Relaxed crystal structures

PbAs2O6 (P-31m), relaxed in HSE06:
{"group": "P-31m", "cell": {"a": 4.874, "c": 5.552}, "sites": [["Pb", "1a", 0, 0, 0], ["As", "2d", "1/3", "2/3", 0.5], ["O", "6k", 0.3842, 0, 0.3149]]}

CeGeAsO6 (P312), relaxed in HSE06:
{"group": "P312", "cell": {"a": 4.918, "c": 5.174}, "sites": [["Ce", "1a", 0, 0, 0], ["Ge", "1d", "1/3", "2/3", 0.5], ["As", "1f", "2/3", "1/3", 0.5], ["O", "6l", 0.3825, 0.0089, 0.2994]]}

CdAs2O6 (P-31m), relaxed in HSE06:
{"group": "P-31m", "cell": {"a": 4.831, "c": 4.927}, "sites": [["Cd", "1a", 0, 0, 0], ["As", "2d", "1/3", "2/3", 0.5], ["O", "6k", 0.376, 0, 0.2942]]}

InGeAsO6 (P312), relaxed in HSE06:
{"group": "P312", "cell": {"a": 4.856, "c": 4.602}, "sites": [["In", "1a", 0, 0, 0], ["Ge", "1d", "1/3", "2/3", 0.5], ["As", "1f", "2/3", "1/3", 0.5], ["O", "6l", 0.3689, 0.0083, 0.28]]}

GaZrAsO6 (P312), relaxed in HSE06:
{"group": "P312", "cell": {"a": 4.886, "c": 4.549}, "sites": [["Zr", "1a", 0, 0, 0], ["Ga", "1d", "1/3", "2/3", 0.5], ["As", "1f", "2/3", "1/3", 0.5], ["O", "6l", 0.3611, 0.0212, 0.2739]]}

InSiO2(AsO4) (C2), relaxed in HSE06:
{"group": "C2", "cell": {"a": 10.138, "b": 9.242, "c": 5.354, "beta": 108.37}, "sites": [["In", "2a", 0, 0.895, 0], ["In", "2b", 0, 0.1262, 0.5], ["Si", "4c", 0.2882, 0.1043, 0.0024], ["As", "4c", 0.294, 0.9318, 0.5084], ["O", "4c", 0.1214, 0.0794, 0.8955], ["O", "4c", 0.1198, 0.9445, 0.4041], ["O", "4c", 0.3424, 0.2653, 0.0388], ["O", "4c", 0.3499, 0.7643, 0.5608], ["O", "4c", 0.3571, 0.0261, 0.7908], ["O", "4c", 0.3552, 1.0132, 0.2832]]}
